Relaxed crystal structures

NiVO3 (R-3), relaxed in r2SCAN+rVV10:
{"group": "R-3", "cell": {"a": 4.926, "c": 13.69}, "sites": [["Ni", "6c", 0, 0, 0.3497], ["V", "6c", 0, 0, 0.1476], ["O", "18f", 0.3166, 0.0148, 0.2469]]}

Ni5V2O12 (P-1), relaxed in r2SCAN+rVV10:
{"group": "P-1", "cell": {"a": 5.776, "b": 7.554, "c": 5.695, "alpha": 67.02, "beta": 120.7, "gamma": 101.36}, "sites": [["Ni", "1d", 0.5, 0, 0], ["Ni", "2i", 0.835, 0.3406, -0.0059], ["Ni", "2i", 0.3308, 0.3413, -0.0046], ["V", "2i", 0.162, 0.8877, 0.3801], ["O", "2i", 0.1694, 0.1261, 0.2728], ["O", "2i", 0.3153, 0.8267, 0.2297], ["O", "2i", 0.8282, 0.8235, 0.2356], ["O", "2i", 0.6607, 0.186, 0.2202], ["O", "2i", 0.9776, 0.5137, 0.1948], ["O", "2i", 0.4843, 0.4889, 0.2199]]}

Ni5V2O8F4 (P-1), relaxed in r2SCAN+rVV10:
{"group": "P-1", "cell": {"a": 5.891, "b": 7.753, "c": 5.737, "alpha": 66.57, "beta": 120.92, "gamma": 100.98}, "sites": [["Ni", "1d", 0.5, 0, 0], ["Ni", "2i", 0.8361, 0.3217, 0.0012], ["Ni", "2i", 0.3274, 0.3223, 0.0027], ["V", "2i", 0.1628, 0.91, 0.371], ["O", "2i", 0.1581, 0.1502, 0.2414], ["O", "2i", 0.3222, 0.8385, 0.2456], ["O", "2i", 0.8423, 0.838, 0.2449], ["O", "2i", 0.6613, 0.1673, 0.2383], ["F", "2i", 0.9858, 0.5043, 0.2193], ["F", "2i", 0.4833, 0.5069, 0.2142]]}

Ni5V2O8F4 (P-1), relaxed in r2SCAN:
{"group": "P-1", "cell": {"a": 5.914, "b": 7.781, "c": 5.768, "alpha": 66.86, "beta": 120.88, "gamma": 100.99}, "sites": [["Ni", "1d", 0.5, 0, 0], ["Ni", "2i", 0.8372, 0.3204, 0.0044], ["Ni", "2i", 0.3287, 0.3211, 0.0058], ["V", "2i", 0.1625, 0.9106, 0.3699], ["O", "2i", 0.1585, 0.1494, 0.2424], ["O", "2i", 0.3199, 0.8398, 0.243], ["O", "2i", 0.8427, 0.8393, 0.2424], ["O", "2i", 0.6624, 0.1667, 0.2409], ["F", "2i", 0.9841, 0.5073, 0.2145], ["F", "2i", 0.4816, 0.5098, 0.2096]]}

Ni2VO4 (P2/m), relaxed in r2SCAN+rVV10:
{"group": "P2/m", "cell": {"a": 4.91, "b": 2.979, "c": 4.804, "beta": 106.55}, "sites": [["Ni", "1a", 0, 0, 0], ["Ni", "1e", 0.5, 0.5, 0], ["V", "1f", 0, 0.5, 0.5], ["O", "2m", 0.2468, 0, 0.7339], ["O", "2n", 0.7834, 0.5, 0.7577]]}

Ni5V2O8F4 (C2/m), relaxed in r2SCAN+rVV10:
{"group": "C2/m", "cell": {"a": 9.337, "b": 8.8, "c": 5.057, "beta": 100.59}, "sites": [["Ni", "4h", 0, 0.1529, 0.5], ["Ni", "4g", 0, 0.3233, 0], ["Ni", "2d", 0, 0.5, 0.5], ["V", "4i", 0.1888, 0, 0.0598], ["O", "4i", 0.3839, 0, 0.1219], ["O", "4i", 0.1257, 0, 0.3571], ["O", "8j", 0.1223, 0.1567, 0.8776], ["F", "8j", 0.111, 0.3273, 0.3763]]}

Ni5V2O8F4 (P-1), relaxed in r2SCAN+rVV10:
{"group": "P-1", "cell": {"a": 5.844, "b": 7.752, "c": 6.414, "alpha": 52.66, "beta": 76.9, "gamma": 100.89}, "sites": [["Ni", "1d", 0.5, 0, 0], ["Ni", "2i", 0.8389, 0.3262, -0.0067], ["Ni", "2i", 0.326, 0.3271, 0.0002], ["V", "2i", 0.8531, 0.7916, 0.3757], ["O", "2i", 0.9558, 0.0749, 0.2453], ["O", "2i", 0.1178, 0.7607, 0.2468], ["O", "2i", 0.6406, 0.7598, 0.244], ["O", "2i", 0.2984, 0.4264, 0.2337], ["F", "2i", 0.4679, 0.0943, 0.2268], ["F", "2i", 0.8006, 0.4249, 0.224]]}

Ni5V2O10F2 (C2), relaxed in r2SCAN+rVV10:
{"group": "C2", "cell": {"a": 9.369, "b": 8.697, "c": 4.994, "beta": 98.61}, "sites": [["Ni", "2b", 0, 0.165, 0.5], ["Ni", "2b", 0, 0.8448, 0.5], ["Ni", "2b", 0, 0.4871, 0.5], ["Ni", "2a", 0, 0.3185, 0], ["Ni", "2a", 0, 0.673, 0], ["V", "4c", 0.1887, -0.0009, 0.059], ["O", "4c", 0.3816, -0.0049, 0.1166], ["O", "4c", 0.1186, 0.0054, 0.3593], ["O", "4c", 0.1278, 0.1585, 0.8791], ["O", "4c", 0.1218, 0.8425, 0.8768], ["O", "4c", 0.0963, 0.3164, 0.3473], ["F", "4c", 0.1093, 0.6691, 0.3717]]}

Ni5V2O10F2 (P-1), relaxed in r2SCAN+rVV10:
{"group": "P-1", "cell": {"a": 6.385, "b": 8.651, "c": 5.005, "alpha": 90.68, "beta": 98.43, "gamma": 47.78}, "sites": [["Ni", "2i", 0.005, 0.1588, 0.5025], ["Ni", "2i", -0.0003, 0.3256, 0.0141], ["Ni", "1g", 0, 0.5, 0.5], ["V", "2i", 0.3776, 0.8147, 0.0679], ["O", "2i", 0.7688, 0.6196, 0.1324], ["O", "2i", 0.2448, 0.878, 0.3614], ["O", "2i", 0.2413, 0.0405, 0.887], ["O", "2i", 0.251, 0.719, 0.8786], ["O", "2i", 0.1875, 0.245, 0.3799], ["F", "2i", 0.2293, 0.5529, 0.3583]]}

Ni5V2O10F2 (P1), relaxed in r2SCAN+rVV10:
{"group": "P1", "cell": {"a": 5.753, "b": 7.645, "c": 6.371, "alpha": 53.76, "beta": 76.69, "gamma": 100.64}, "sites": [["Ni", "1a", 0.5, 0, 0], ["Ni", "1a", 0.8378, 0.3234, -0.0086], ["Ni", "1a", 0.3305, 0.3253, -0.0052], ["Ni", "1a", 0.1637, 0.6639, -0.0063], ["Ni", "1a", 0.6765, 0.6697, -0.0023], ["V", "1a", 0.8557, 0.7894, 0.3715], ["V", "1a", 0.1515, 0.2043, 0.6166], ["O", "1a", 0.956, 0.0754, 0.2408], ["O", "1a", 0.047, 0.9197, 0.7493], ["O", "1a", 0.1198, 0.7583, 0.2365], ["O", "1a", 0.8867, 0.24, 0.7448], ["O", "1a", 0.6399, 0.7566, 0.2419], ["O", "1a", 0.364, 0.2421, 0.7492], ["O", "1a", 0.3046, 0.4187, 0.2289], ["O", "1a", 0.7086, 0.5723, 0.7613], ["O", "1a", 0.4872, 0.1261, 0.1801], ["O", "1a", 0.1814, 0.5299, 0.8099], ["F", "1a", 0.5339, 0.9001, 0.7717], ["F", "1a", 0.7925, 0.4155, 0.2297]]}

Ni5V2O9F3 (P1), relaxed in r2SCAN+rVV10:
{"group": "P1", "cell": {"a": 6.393, "b": 8.737, "c": 5.046, "alpha": 89.97, "beta": 97.27, "gamma": 47.09}, "sites": [["Ni", "1a", 0, 0.16, 0.5], ["Ni", "1a", -0.0089, 0.8511, 0.4997], ["Ni", "1a", -0.0092, 0.328, 0.0108], ["Ni", "1a", -0.0078, 0.6797, -0.0006], ["Ni", "1a", 0.0027, 0.491, 0.4992], ["V", "1a", 0.3674, 0.8174, 0.0588], ["V", "1a", 0.6132, 0.1924, 0.941], ["O", "1a", 0.7553, 0.623, 0.1201], ["O", "1a", 0.223, 0.386, 0.8806], ["O", "1a", 0.2423, 0.8786, 0.3571], ["O", "1a", 0.7433, 0.1294, 0.6447], ["O", "1a", 0.2341, 0.043, 0.8797], ["O", "1a", 0.7483, 0.9685, 0.123], ["O", "1a", 0.235, 0.7263, 0.8764], ["O", "1a", 0.7416, 0.2865, 0.123], ["O", "1a", 0.1858, 0.2337, 0.3591], ["F", "1a", 0.7755, 0.781, 0.6234], ["F", "1a", 0.214, 0.5652, 0.3738], ["F", "1a", 0.7681, 0.4434, 0.647]]}
